Relaxed surfaces of Mg2HgTe3 (Cc)

Miller indices refer to the conventional cell with roughly a = 8.0 Å, b = 13.9 Å, c = 8.0 Å, beta = 109.7°. A slab's termination, or an adsorbate's site, needn't be the most stable one. Unless it was free, the lattice is the bulk crystal's, which may come from another functional.

A (010) slab (4 Hg, 8 Mg and 12 Te atoms), relaxed in r2SCAN+D3(BJ):
24
Lattice="7.9082 0 0 2.6601 7.4687 0 0 0 25.75" pbc="T T F"
Te 8 2.792 6.961
Te 5.336 6.603 6.959
Mg 0.293 0.192 7.766
Hg 5.645 3.985 7.793
Mg 9.182 3.667 9.299
Mg 6.54 7.412 9.309
Te 9.144 6.442 9.495
Te 3.878 2.722 9.567
Te 7.835 2.779 11.616
Te 5.281 6.474 11.65
Mg 5.196 3.692 11.82
Hg 10.512 7.413 11.846
Hg 9.182 3.679 13.904
Mg 6.526 7.426 13.93
Te 3.951 2.739 14.1
Te 9.165 6.513 14.134
Te 5.208 6.456 16.183
Te 7.814 2.708 16.255
Mg 5.21 3.678 16.441
Mg 10.512 7.401 16.451
Hg 4.315 0.25 17.957
Mg 1.623 3.926 17.984
Te 4.006 2.868 18.791
Te 9.33 6.526 18.789

A (33-1) slab (10 Hg, 20 Mg and 30 Te atoms), relaxed in r2SCAN+D3(BJ) with the first 12 atoms held:
60
Lattice="7.9062 0 0 0.0361 22.4061 0 0 0 23.5248" pbc="T T F"
Mg 7.589 3.697 11.749
Mg 2.307 7.431 11.74
Te 4.911 8.393 11.725
Te 7.567 12.064 11.731
Te 7.54 0.92 11.792
Te 2.288 4.654 11.799
Mg 4.935 11.17 11.77
Hg 7.575 14.893 11.756
Te 2.354 15.798 11.761
Hg 2.335 18.628 11.77
Te 5.008 19.596 11.771
Mg 4.963 22.373 11.776
Te 7.66 0.856 6.904
Te 2.416 4.543 6.929
Te 5.095 8.274 6.999
Te 7.748 12.069 7.012
Te 2.404 15.791 7.028
Te 5.075 19.505 7.032
Mg 0.032 3.446 7.715
Mg 2.695 18.399 7.737
Mg 5.342 22.122 7.701
Hg 2.687 7.177 7.768
Hg 5.374 10.901 7.804
Mg 0.033 14.686 7.756
Hg 0.871 0.049 9.344
Hg 3.52 3.74 9.375
Mg 6.215 7.439 9.411
Mg 0.98 11.194 9.375
Mg 3.585 14.935 9.365
Mg 6.229 18.685 9.404
Te 3.612 0.888 9.503
Te 6.264 4.653 9.495
Te 0.926 8.406 9.537
Te 6.197 15.897 9.474
Te 0.956 19.594 9.482
Te 3.588 12.153 9.552
Te 3.557 0.936 13.984
Te 6.207 4.652 13.966
Te 0.976 8.358 14.01
Te 3.639 12.105 14.041
Mg 3.587 3.722 14.143
Mg 3.599 14.892 14.131
Te 6.217 15.859 14.06
Mg 6.234 18.651 14.119
Te 0.945 19.611 14.057
Mg 0.976 22.399 14.114
Hg 6.143 7.505 14.186
Hg 0.895 11.209 14.182
Hg 0.076 3.429 15.723
Hg 5.363 22.066 15.731
Mg 2.665 7.189 15.813
Mg 5.323 10.898 15.824
Mg 0.05 14.621 15.771
Mg 2.666 18.351 15.758
Te 7.709 0.796 16.527
Te 2.464 4.567 16.529
Te 2.419 15.742 16.474
Te 5.057 19.427 16.504
Te 5.026 8.308 16.619
Te 7.678 12.037 16.605

A (101) slab (10 Hg, 20 Mg and 30 Te atoms), relaxed in r2SCAN+D3(BJ) with the first 12 atoms held:
60
Lattice="12.941 0 0 0 13.6928 0 0 0 23.5297" pbc="T T F"
Te 8.09 1.171 11.724
Te 1.62 5.675 11.724
Te 1.607 1.149 11.806
Mg -0.001 3.417 11.775
Mg 6.47 3.429 11.775
Te 8.077 5.698 11.806
Hg 0.002 8.002 11.759
Mg 6.494 7.978 11.752
Te 8.125 10.224 11.777
Te 1.654 10.315 11.777
Hg 6.473 12.537 11.759
Mg 0.024 12.561 11.752
Te 1.738 1.149 6.914
Te 8.208 5.697 6.914
Te 8.228 1.155 7.043
Te 1.758 5.692 7.043
Te 1.796 10.201 7.022
Te 8.267 10.339 7.022
Mg 0.444 3.422 7.736
Mg 6.914 3.424 7.736
Mg 0.438 7.954 7.768
Hg 6.953 8.029 7.752
Hg 0.483 12.51 7.752
Mg 6.908 12.585 7.768
Mg 9.688 1.14 9.386
Hg 3.092 1.175 9.359
Mg 3.218 5.707 9.386
Hg 9.563 5.671 9.359
Mg 3.192 10.258 9.413
Mg 9.662 10.281 9.413
Te 11.319 3.391 9.518
Te 4.848 3.455 9.518
Te 4.813 7.988 9.545
Te 11.251 7.994 9.476
Te 4.781 12.545 9.476
Te 11.283 12.551 9.545
Te 4.849 3.411 14.028
Te 11.32 3.435 14.028
Te 4.823 7.99 13.976
Te 11.294 12.549 13.976
Mg 3.224 1.153 14.12
Mg 9.694 5.693 14.12
Te 11.279 7.99 14.067
Mg 3.213 10.258 14.135
Mg 9.683 10.281 14.135
Te 4.808 12.549 14.067
Hg 9.572 1.136 14.185
Hg 3.101 5.71 14.185
Hg 6.993 7.997 15.726
Hg 0.523 12.542 15.726
Mg 0.452 3.419 15.804
Mg 6.922 3.428 15.804
Mg 0.463 7.974 15.781
Mg 6.933 12.565 15.781
Te 1.815 1.168 16.506
Te 8.285 5.678 16.506
Te 1.809 10.224 16.516
Te 8.279 10.315 16.516
Te 8.194 1.149 16.614
Te 1.723 5.697 16.614

A (13-3) slab (10 Hg, 20 Mg and 30 Te atoms), relaxed in r2SCAN+D3(BJ) with the first 12 atoms held:
60
Lattice="13.687 0 0 4.5506 12.9181 0 0 0 23.5571" pbc="T T F"
Te 4.356 5.169 11.734
Te 2.892 0.875 11.773
Hg 8.184 1.378 11.798
Te 10.502 3.017 11.78
Mg 2.108 3.542 11.788
Mg 9.687 5.671 11.784
Te 11.929 7.322 11.793
Mg 3.592 7.838 11.774
Te 5.874 9.433 11.823
Mg 11.221 10.01 11.782
Te 13.52 11.564 11.78
Hg 5.118 12.163 11.783
Te 12.076 7.274 6.913
Te 5.988 9.415 6.936
Te 3.021 0.735 7.033
Te 10.64 2.971 7.015
Te 4.562 5.118 7.03
Te 13.645 11.515 7.027
Mg 10.122 5.549 7.729
Mg 4.023 7.69 7.742
Mg 11.617 9.838 7.734
Hg 8.655 1.215 7.799
Hg 2.583 3.352 7.818
Mg 5.546 11.985 7.758
Mg 4.342 0.285 9.421
Mg 11.936 2.474 9.408
Mg 5.886 4.636 9.416
Hg 13.362 6.797 9.352
Hg 7.27 8.955 9.375
Mg 14.973 11.071 9.415
Te 6.587 1.94 9.526
Te 8.174 6.218 9.52
Te 15.761 8.397 9.517
Te 9.681 10.533 9.525
Te 17.234 12.704 9.466
Te 14.217 4.075 9.565
Te 14.266 4.067 14.048
Te 8.157 6.25 14.031
Te 15.76 8.39 14.038
Te 9.638 10.567 13.993
Mg 4.327 0.328 14.141
Te 6.6 1.942 14.089
Mg 11.959 2.507 14.148
Mg 14.973 11.062 14.145
Te 17.212 12.726 14.054
Hg 5.739 4.68 14.199
Hg 13.365 6.796 14.212
Mg 7.393 8.926 14.156
Mg 8.626 1.27 15.791
Mg 2.519 3.4 15.847
Mg 10.098 5.557 15.821
Mg 4.018 7.702 15.823
Hg 11.66 9.89 15.792
Hg 5.605 11.987 15.763
Te 3.045 0.82 16.544
Te 10.609 2.984 16.51
Te 6.051 9.37 16.534
Te 13.683 11.609 16.534
Te 12.073 7.277 16.642
Te 4.468 5.138 16.65

A (010) slab (6 Hg, 12 Mg and 18 Te atoms), relaxed in r2SCAN+D3(BJ) with the first 12 atoms held:
36
Lattice="7.9082 0 0 2.6601 7.4687 0 0 0 32.5964" pbc="T T F"
Mg 3.952 0.004 14.006
Te 4.02 2.781 14.024
Hg 1.35 3.745 14.03
Te 9.247 6.574 14.046
Mg 0.031 0 16.304
Te 7.92 2.777 16.344
Mg 5.315 3.734 16.292
Te 5.296 6.511 16.253
Hg 3.974 0.011 18.566
Te 3.963 2.84 18.55
Mg 9.237 3.739 18.59
Te 9.305 6.515 18.573
Te 8.119 2.861 6.966
Te 5.442 6.662 6.969
Mg 0.39 0.252 7.737
Hg 5.754 4.038 7.776
Mg 1.368 3.72 9.326
Mg 6.627 7.463 9.336
Te 3.976 2.775 9.535
Te 9.238 6.501 9.459
Te 7.95 2.862 11.664
Te 5.383 6.532 11.689
Hg 0.055 0.032 11.763
Mg 5.302 3.747 11.772
Mg 0.018 0.012 20.824
Hg 5.339 3.766 20.834
Te 8.007 2.797 20.907
Te 5.326 6.596 20.932
Te 3.954 2.767 23.138
Te 9.261 6.509 23.062
Mg 1.343 3.728 23.26
Mg 6.652 7.454 23.27
Hg 0.47 0.304 24.821
Mg 5.674 3.987 24.86
Te 8.066 2.927 25.627
Te 5.495 6.595 25.63
